Relaxed surfaces of V2Mg3O8 (P4332)

Miller indices refer to the conventional cell with roughly a = 8.3 Å. A slab's termination, or an adsorbate's site, needn't be the most stable one. Unless it was free, the lattice is the bulk crystal's, which may come from another functional.

A (310) slab (48 Mg, 128 O and 32 V atoms), relaxed in r2SCAN+U:
208
Lattice="8.308 0 0 0 26.2722 0 0 0 26.5808" pbc="T T F"
O 7.074 21.389 7.234
O 3.388 15.108 7.36
O 3.091 1.596 7.63
O 7.153 8.684 7.587
O 5.171 6.939 7.863
O 5.088 13.211 8.108
O 5.276 19.597 8.064
O 4.861 25.942 8.185
V 6.168 20.988 8.476
O 2.679 4.472 8.592
O 7.593 11.291 8.619
V 4.207 14.568 8.611
O 7.585 24.034 8.624
V 6.142 8.094 8.654
Mg 5.669 11.469 8.717
V 4.077 1.061 8.757
Mg 4.126 5.683 8.8
O 2.799 17.591 8.809
Mg 4.701 17.934 8.772
Mg 5.686 24.29 8.83
O 5.031 22.415 8.892
O 1.32 9.536 9.201
O 5.017 9.529 9.228
O 5.336 16.041 9.205
O 5.226 2.401 9.261
O 0.765 2.495 9.279
O 1.332 22.202 9.269
O 0.846 15.803 9.426
Mg 7.129 2.273 9.453
Mg 7.223 15.684 9.528
Mg 3.104 9.038 9.584
Mg 3.295 22.046 9.625
V 1.846 3.765 9.845
V 0.178 10.599 9.839
O 7.277 20.554 9.824
V 0.271 23.489 9.827
O 7.019 7.218 9.95
Mg 1.091 13.799 9.937
O 3.057 14.059 9.859
Mg 0.935 20.306 9.94
Mg 1.003 0.555 10.078
O 3.426 7.139 10.105
O 7.311 13.803 10.07
V 1.935 17.011 10.078
O 3.012 0.537 10.169
O 7.269 0.482 10.195
O 3.018 20.225 10.232
O 1.26 24.853 10.249
O 0.917 5.033 10.593
O 5.152 5.265 10.595
Mg 7.237 5.371 10.636
O 1.041 11.91 10.611
O 1.027 18.365 10.642
O 5.377 11.907 10.668
O 4.924 18.399 10.743
O 5.208 25.028 10.729
O 3.001 3.211 11.006
O 7.363 9.85 10.992
Mg 3.149 24.915 10.96
Mg 5.03 3.296 11.147
O 7.152 3.321 11.199
O 7.581 23.033 11.178
Mg 5.296 10.043 11.328
V 6.29 13.192 11.309
O 3.064 16.42 11.35
V 6.145 0.007 11.412
V 4.342 6.633 11.432
O 7.251 16.31 11.419
Mg 5.206 16.476 11.373
O 2.943 22.952 11.39
O 3.191 9.663 11.475
V 3.995 19.603 11.484
Mg 7.07 21.027 11.739
Mg 7.476 8.038 11.772
O 5.204 14.437 11.785
O 0.942 1.508 11.93
Mg 3.194 14.343 11.887
O 1.07 14.404 11.945
O 5.143 1.365 11.983
O 5.311 7.963 12.037
O 0.934 20.945 11.961
O 5.038 20.854 11.998
Mg 2.981 1.378 12.051
O 1.162 7.902 12.123
V 8.203 2.696 12.542
Mg 1.211 5.83 12.471
O 7.341 5.997 12.542
O 3.264 6.048 12.586
Mg 1.024 12.311 12.555
O 7.259 12.582 12.592
V 0.04 15.69 12.572
V 1.949 22.239 12.613
V 2.19 9.128 12.734
Mg 0.846 18.946 12.656
O 3.258 25.676 12.749
O 7.068 25.657 12.682
O 3.114 12.485 12.832
O 2.964 18.98 12.793
O 7.13 19.131 12.784
Mg 7.24 23.701 13.101
O 0.852 3.928 13.24
O 5.407 4.039 13.228
O 0.981 16.981 13.164
O 5.006 10.522 13.341
O 5.154 17.263 13.256
O 1 23.459 13.325
O 1.253 10.411 13.352
O 5.135 23.741 13.417
Mg 3.086 17.021 13.48
O 7.268 1.965 13.749
V 6.344 5.321 13.847
O 7.412 15.046 13.832
O 2.976 21.591 13.797
O 7.118 21.742 13.788
O 2.914 15.065 13.899
Mg 5 21.776 13.925
O 3.105 1.867 13.989
Mg 5.178 2.139 14.026
O 7.418 8.402 13.994
O 3.187 8.453 14.039
V 4.049 11.754 14.039
V 6.103 18.483 13.968
V 4.194 25.032 14.009
Mg 5.365 8.619 14.11
O 1.157 6.487 14.543
O 5.316 6.548 14.458
Mg 7.135 13.072 14.529
O 5.224 0.046 14.636
O 0.989 13.085 14.598
O 5.088 19.777 14.619
O 0.884 19.868 14.583
Mg 7.348 0.107 14.694
O 5.096 12.942 14.651
O 1.05 0.013 14.796
Mg 3.322 6.411 14.809
Mg 2.916 19.694 14.842
O 7.345 4.787 15.105
V 0.188 7.817 15.149
V 8.149 21.119 15.097
V 1.991 14.443 15.169
O 7.097 17.769 15.191
Mg 1.052 24.246 15.208
O 7.218 24.302 15.231
O 3.097 24.412 15.162
V 2.136 1.258 15.272
Mg 1.142 4.407 15.253
O 2.998 11.128 15.382
Mg 0.876 11.154 15.434
O 3.427 17.689 15.403
O 3.209 4.6 15.589
O 7.155 11.239 15.575
Mg 7.303 15.807 15.62
O 0.77 22.323 15.838
O 1.223 2.542 15.913
Mg 3.083 9.079 15.944
O 1.054 15.694 15.852
O 5.181 22.357 15.939
O 5.195 2.539 15.97
O 0.998 9.185 15.985
O 5.071 9.417 15.988
O 5.414 15.869 16.332
O 7.172 20.497 16.348
O 7.166 13.912 16.411
O 3.115 13.968 16.385
O 3.157 0.647 16.511
O 7.58 7.31 16.476
Mg 5.157 13.895 16.503
V 6.089 23.711 16.503
Mg 5.245 0.651 16.644
O 2.865 7.231 16.631
Mg 5.089 20.416 16.641
O 7.211 0.391 16.721
V 4.332 3.851 16.742
V 6 10.685 16.736
V 4.425 17.233 16.754
O 3.123 20.167 16.757
Mg 7.258 5.412 16.997
Mg 7.449 18.676 16.956
Mg 2.975 12.177 17.128
Mg 3.069 25.037 17.053
O 4.999 24.919 17.155
O 1.072 12.049 17.32
O 4.919 11.955 17.302
O 5.486 18.52 17.311
O 0.863 4.921 17.353
O 5.474 4.914 17.38
O 1.182 24.681 17.376
O 0.877 18.307 17.689
Mg 8.28 8.767 17.781
V 8.231 13.389 17.824
Mg 1.532 16.432 17.75
Mg 0.547 22.787 17.808
O 6.953 23.131 17.772
Mg 1.515 2.981 17.863
V 1.988 6.355 17.927
O 3.439 3.159 17.962
O 6.833 9.978 17.989
O 3.431 16.687 17.957
V 0.053 26.154 17.97
V 2.014 19.734 18.105
O 0.707 14.78 18.395
O 0.934 1.239 18.472
O 1.122 21.125 18.516
O 1.017 7.511 18.718
O 2.999 5.766 18.993
O 7.245 12.854 18.951
O 7.542 25.614 19.221
O 2.92 19.333 19.347

A (100) slab (24 Mg, 64 O and 16 V atoms), relaxed in r2SCAN+U:
104
Lattice="8.308 0 0 0 8.308 0 0 0 30.9994" pbc="T T F"
O 3.506 1.403 8.037
O 7.081 1.119 8.092
O 5.534 2.874 8.169
O 2.826 5.156 8.205
Mg 7.357 7.411 8.219
O 5.376 7.613 8.197
O 7.339 4.794 8.28
O 1.04 7.283 8.267
O 0.843 2.695 8.353
Mg 3.647 3.388 8.371
Mg 1.646 0.874 8.462
V 5.203 1.026 8.529
V 7.399 3.094 8.545
V 1.954 6.12 9.23
O 5.106 0.905 10.218
O 7.404 3.124 10.239
O 3.033 7.031 10.207
Mg 5.06 7.141 10.181
O 3.17 3.327 10.336
O 0.992 5.138 10.348
O 7.248 7.208 10.251
O 0.979 0.932 10.393
Mg 1.147 2.981 10.438
Mg 7.203 5.127 10.37
O 5.172 5.155 10.474
V 8.258 8.238 11.295
V 4.1 4.237 11.436
Mg 5.208 1.155 12.206
O 0.98 7.265 12.246
O 7.27 0.88 12.307
O 5.131 7.311 12.3
O 1.289 3.129 12.449
O 5.019 3.172 12.385
O 3.07 5.275 12.448
O 7.232 5.379 12.411
Mg 3.001 7.393 12.352
Mg 0.943 5.189 12.512
O 3.136 1.096 12.574
V 6.16 6.314 13.352
V 2.198 2.162 13.516
Mg 7.407 1.046 14.329
O 5.215 5.249 14.289
O 5.286 1.111 14.374
O 7.098 7.278 14.397
O 1.119 1.234 14.454
O 3.221 3.192 14.545
Mg 5.337 3.23 14.467
O 1.063 5.004 14.53
O 3.328 7.333 14.453
Mg 3.139 5.319 14.588
O 7.354 3.12 14.654
V 4.263 0.085 15.406
V 0.109 4.069 15.593
O 3.2 1.034 16.345
Mg 7.293 7.143 16.411
Mg 1.183 0.924 16.532
O 7.375 0.962 16.454
O 5.273 2.92 16.546
O 7.482 5.129 16.546
O 5.217 7.458 16.469
O 1.132 3.043 16.625
O 2.944 5.184 16.602
Mg 3.253 3.108 16.67
O 1.061 7.213 16.711
V 6.352 1.992 17.483
V 2.006 6.148 17.648
O 7.29 3.058 18.426
Mg 5.097 7.273 18.487
O 0.865 0.982 18.614
O 5.443 1.025 18.551
Mg 7.155 5.069 18.647
O 3.078 7.083 18.588
O 7.224 7.187 18.552
O 3.116 3.274 18.693
O 0.977 5.151 18.7
Mg 1.054 2.999 18.794
O 5.134 5.197 18.753
V 8.254 8.225 19.564
V 4.104 4.224 19.704
O 1.018 7.307 20.525
Mg 5.301 1.173 20.561
O 5.133 3.222 20.606
Mg 3.049 7.335 20.629
O 7.324 0.827 20.664
O 3.094 5.253 20.749
O 5.146 7.324 20.652
O 3.25 1.03 20.76
O 0.952 3.249 20.781
Mg 0.906 5.321 20.819
O 7.187 5.431 20.793
V 6.108 6.342 21.77
V 3.245 1.06 22.455
V 1.049 3.128 22.47
Mg 5.8 3.28 22.537
Mg 7.801 0.766 22.629
O 4.997 1.459 22.647
O 5.194 5.179 22.732
O 3.185 7.668 22.72
O 1.38 1.28 22.83
O 1.222 4.849 22.802
Mg 3.203 5.051 22.78
O 6.98 7.306 22.795
O 2.927 3.035 22.908
O 7.66 2.751 22.963

A (311) slab (60 Mg, 160 O and 40 V atoms), relaxed in r2SCAN+U with the first 117 atoms held:
260
Lattice="11.7493 0 0 5.8746 19.484 0 0 0 28.5736" pbc="T T F"
V 6 7.123 11.549
V 14.562 16.865 11.549
Mg 7.434 4.013 11.627
Mg 4.406 4.149 11.705
Mg 3.028 8.72 11.705
Mg 7.253 13.591 11.705
Mg 11.568 18.598 11.782
Mg 1.378 4.122 11.859
Mg 8.902 8.993 11.859
Mg 10.281 13.564 11.859
Mg 13.308 13.7 11.936
V 8.687 0.848 12.015
V 11.874 10.59 12.015
V 2.937 1.036 12.122
O 10.33 7.492 12.22
V 5.875 10.552 12.228
O 5.875 2.724 12.29
O 13.086 7.616 12.291
O 11.797 12.275 12.262
O 10.231 17.148 12.261
O 8.682 2.509 12.402
O 2.937 2.791 12.432
O 4.585 7.602 12.372
O 7.475 17.123 12.401
O 15.976 17.195 12.442
O 11.879 2.567 12.526
O 7.454 7.561 12.479
O 5.957 12.236 12.483
O 14.604 12.237 12.486
O 13.107 17.303 12.479
O 8.764 12.433 12.597
Mg 5.784 15.969 12.88
Mg 8.993 6.199 13.034
Mg 11.659 15.914 13.189
O 11.879 9.832 13.542
O 14.639 19.45 13.472
O 2.855 0.162 13.583
O 5.957 0.163 13.585
O 7.454 4.838 13.59
O 2.937 9.608 13.637
O 7.232 14.58 13.59
O 10.101 14.688 13.627
O 4.585 4.797 13.697
O 8.682 9.89 13.666
O 13.35 14.76 13.667
O 0.048 0.124 13.807
V 5.875 1.847 13.841
O 13.086 4.783 13.778
O 10.33 4.907 13.848
O 5.875 9.675 13.779
O 16.106 14.735 13.808
V 14.687 11.363 13.947
V 11.874 1.809 14.054
V 8.687 11.551 14.054
Mg 7.434 18.183 14.132
Mg 8.902 3.406 14.21
Mg 13.127 8.277 14.21
Mg 16.155 18.319 14.21
Mg 5.694 13.285 14.287
Mg 3.028 3.679 14.364
Mg 4.406 8.25 14.364
Mg 7.434 8.386 14.441
Mg 13.127 18.292 14.364
V 6 5.276 14.52
V 8.687 15.018 14.52
V 14.687 15.206 14.627
O 4.455 2.178 14.725
V 11.749 5.239 14.733
O 7.212 2.302 14.796
O 5.922 6.961 14.767
O 4.357 11.834 14.766
O 5.875 16.894 14.795
O 10.46 2.288 14.877
O 13.35 11.809 14.906
O 10.101 11.881 14.947
O 8.682 16.679 14.907
O 14.687 16.961 14.937
O 1.58 2.248 14.984
O 8.73 6.923 14.991
O 11.832 6.922 14.988
O 7.232 11.989 14.984
O 11.879 16.737 15.031
O 2.89 7.119 15.101
Mg 11.659 10.655 15.385
Mg 3.118 0.886 15.539
Mg 5.784 10.6 15.694
O 6.005 4.518 16.047
O 8.764 14.136 15.977
O 8.812 4.294 16.142
O 13.107 9.266 16.095
O 4.227 9.374 16.132
O 5.957 14.333 16.09
O 14.604 14.332 16.088
O 7.454 19.008 16.095
O 2.807 4.577 16.171
O 7.475 9.446 16.172
O 16.335 18.967 16.202
O 11.749 4.361 16.284
O 10.231 9.421 16.313
O 11.797 14.294 16.312
V 5.875 16.017 16.345
O 13.086 18.953 16.283
O 10.33 19.077 16.353
V 8.812 6.049 16.452
V 2.812 6.237 16.558
Mg 13.308 12.869 16.637
V 11.874 15.979 16.558
Mg 7.253 2.963 16.715
Mg 10.281 13.005 16.715
Mg 8.902 17.576 16.715
Mg 11.568 7.971 16.792
Mg 10.281 2.936 16.869
Mg 1.559 3.072 16.946
Mg 7.253 12.978 16.869
Mg 14.777 17.849 16.869
V 14.562 9.704 17.025
V 6 19.446 17.025
O 8.597 3.022 7.349
O 6.177 13.115 7.345
O 2.718 3.402 7.582
O 12.001 12.97 7.558
O 6.206 10.702 8.513
O 8.722 0.608 8.648
O 7.301 15.535 8.635
O 2.658 1.037 8.708
O 4.268 5.798 8.69
O 7.432 5.834 8.689
O 13.258 5.791 8.733
O 11.861 10.497 8.733
O 16.306 15.64 8.718
V 8.751 2.412 8.796
O 10.112 5.829 8.757
V 6.025 12.4 8.759
O 10.44 15.445 8.876
O 13.136 15.446 8.895
V 2.782 2.7 8.998
V 11.919 12.321 8.998
Mg 5.827 4.706 9.127
Mg 11.666 4.627 9.212
Mg 8.811 14.251 9.2
Mg 14.864 14.369 9.246
Mg 13.145 9.136 9.334
Mg 13.282 18.77 9.33
O 10.323 2.888 9.432
Mg 7.012 9.307 9.431
Mg 10.399 9.365 9.381
O 6.009 17.988 9.389
Mg 16.077 18.892 9.441
V 2.899 6.214 9.548
V 8.755 6.355 9.538
O 4.385 12.769 9.47
V 5.985 16.099 9.45
Mg 7.735 18.933 9.506
O 8.76 8.277 9.682
V 11.774 15.875 9.737
O 7.282 3.03 9.759
O 4.438 3.144 9.796
O 2.856 7.989 9.84
O 10.456 12.845 9.766
O 7.364 12.947 9.807
O 1.264 3.176 9.949
O 11.686 7.95 9.896
O 13.422 12.814 9.942
O 11.841 17.671 9.934
O 8.815 17.471 10.047
O 5.945 7.843 10.098
O 14.704 17.709 10.073
Mg 5.763 1.856 10.488
Mg 14.982 11.681 10.575
Mg 11.629 1.919 10.689
O 6.021 15.306 11.021
O 7.232 0.45 11.069
O 10.119 0.586 11.11
O 2.905 5.308 11.063
O 11.75 5.39 11.149
O 8.685 5.53 11.08
O 13.335 10.175 11.108
O 1.586 0.629 11.18
O 5.917 5.368 11.183
O 10.43 10.128 11.227
O 8.84 14.873 11.182
O 14.593 15.22 11.215
O 4.364 0.591 11.284
O 7.208 10.068 11.306
O 11.773 14.964 11.342
V 11.743 7.078 11.373
O 4.452 10.241 11.35
V 8.819 16.626 11.46
V 8.816 9.904 17.091
V 5.869 0.015 17.184
O 7.396 6.423 17.327
O 10.212 6.547 17.335
O 16.214 16.343 17.258
O 7.212 16.487 17.291
O 11.786 1.728 17.431
O 14.584 11.345 17.42
O 11.765 11.556 17.365
O 10.44 16.44 17.376
O 2.808 1.559 17.545
O 5.885 1.703 17.457
O 4.24 6.504 17.49
O 13.087 6.667 17.521
O 8.853 11.607 17.462
O 13.338 16.383 17.503
O 8.777 1.813 17.579
O 6.069 11.122 17.694
Mg 5.659 5.07 17.852
Mg 14.961 14.936 17.936
Mg 11.616 5.223 18.057
O 2.947 8.878 18.525
O 5.94 18.732 18.487
O 8.785 8.979 18.577
O 7.117 3.945 18.682
O 11.825 8.973 18.746
O 13.413 13.741 18.674
O 11.694 18.634 18.68
O 10.264 3.999 18.812
O 1.39 4.081 18.837
O 7.313 13.568 18.769
O 10.46 13.698 18.817
O 14.612 18.6 18.752
Mg 7.6 7.494 18.897
V 11.79 10.731 18.934
O 8.751 18.3 18.931
V 2.873 0.735 19.076
V 8.773 0.886 19.07
Mg 4.293 7.64 19.138
O 4.363 13.839 19.106
Mg 7.002 17.266 19.121
O 4.401 4.183 19.177
Mg 13.291 7.755 19.211
Mg 10.402 17.253 19.183
Mg 13.145 17.456 19.219
O 5.983 8.607 19.285
V 6.012 10.452 19.257
Mg 14.874 12.263 19.302
Mg 11.698 2.341 19.445
Mg 5.797 2.407 19.384
Mg 8.872 12.562 19.362
V 8.629 4.442 19.608
V 11.929 14.279 19.59
V 2.841 4.669 19.812
O 13.139 11.14 19.76
V 5.995 14.18 19.827
O 4.236 1.249 19.867
O 1.556 1.261 19.938
O 7.388 1.299 19.906
O 10.136 1.3 19.944
O 8.49 6.134 19.914
O 4.606 10.976 19.938
O 10.375 11.113 19.906
O 11.853 16.072 19.867
O 2.837 6.492 19.965
O 7.464 10.951 20.123
O 6.267 15.843 20.105
Mg 9.014 9.87 20.242
O 8.587 3.748 21.027
O 12.001 13.61 21.027
O 6.132 13.411 21.223
O 2.676 4.073 21.265

A (110) slab (24 Mg, 64 O and 16 V atoms), relaxed in r2SCAN+U:
104
Lattice="8.308 0 0 0 11.7493 0 0 0 26.1282" pbc="T T F"
O 7.521 11.269 7.146
Mg 0.756 2.83 7.263
O 2.509 3.253 7.523
O 7.716 4.277 7.51
O 7.481 7.373 7.491
Mg 5.682 0.039 7.583
O 3.842 0.175 7.726
O 6.088 2.06 7.693
O 5.44 9.797 8.095
O 0.936 1.208 8.293
V 8.061 5.927 8.283
O 1.379 5.968 8.397
V 6.396 3.447 8.522
V 6.339 8.438 8.533
V 0.157 11.445 8.503
Mg 2.948 1.613 8.56
O 5.093 4.53 8.643
O 1.298 10.133 8.605
Mg 3.032 4.572 8.723
O 5.145 7.365 8.838
Mg 3.374 10.403 8.767
O 7.344 5.763 9.813
O 7.355 8.768 9.891
O 7.394 11.623 9.889
O 7.127 3.03 10.009
O 3.463 2.926 10.1
Mg 1.155 8.777 10.085
O 2.88 0.046 10.227
Mg 5.178 5.975 10.17
O 3.193 8.945 10.223
O 3.177 5.729 10.344
Mg 7.298 1.413 11.272
Mg 7.167 10.148 11.406
V 4.321 3.027 11.538
Mg 7.423 4.508 11.506
O 1.275 7.325 11.518
O 0.993 1.337 11.602
O 5.272 1.611 11.636
O 5.344 4.512 11.579
O 5.018 7.391 11.641
O 0.965 10.187 11.556
V 1.974 11.676 11.609
O 1.11 4.536 11.655
V 2.174 5.879 11.694
V 4.092 8.822 11.674
O 5.158 10.156 11.656
O 3.219 3.046 12.846
Mg 5.088 0.072 12.942
Mg 1.182 2.848 12.889
O 7.346 2.936 12.894
O 3.061 11.667 12.934
O 7.221 11.718 12.909
O 3.192 5.873 13.138
Mg 5.336 5.961 13.143
Mg 0.934 8.738 13.09
O 3.067 8.841 13.123
O 7.215 8.892 13.097
O 7.373 5.763 13.186
V 6.328 2.931 14.338
O 0.864 1.418 14.391
O 5.264 4.273 14.377
O 1.118 7.199 14.396
O 5.147 7.472 14.43
V 6.128 8.882 14.423
O 1.004 10.403 14.376
V 8.246 11.737 14.358
O 5.429 1.484 14.514
O 1.19 4.297 14.453
Mg 3.269 4.301 14.526
V 0.167 5.783 14.494
O 5.119 10.371 14.476
Mg 3.013 10.411 14.626
Mg 3.144 7.396 14.76
O 7.331 3.08 15.688
O 7.034 8.763 15.805
O 7.347 11.613 15.809
Mg 5.309 0.033 15.947
Mg 1.024 2.834 15.862
O 7.617 5.883 15.932
O 2.973 5.779 16.023
O 3.201 0.041 16.141
O 3.24 8.936 16.143
O 3.19 3.046 16.219
O 0.991 1.445 17.194
Mg 7.186 4.237 17.309
Mg 7.528 10.156 17.265
O 0.939 4.279 17.389
O 5.452 10.426 17.427
V 2.185 0.372 17.499
V 2.242 5.362 17.51
Mg 7.102 7.196 17.472
V 4.311 9.113 17.529
O 5.533 2.841 17.635
V 3.907 2.882 17.749
O 5.09 7.601 17.739
O 1.286 10.761 17.937
O 1.934 6.749 18.339
O 7.996 8.634 18.306
Mg 1.528 8.77 18.449
O 3.327 1.436 18.541
O 3.562 4.532 18.522
O 6.663 5.556 18.509
Mg 4.91 5.979 18.769
O 3.367 9.29 18.886
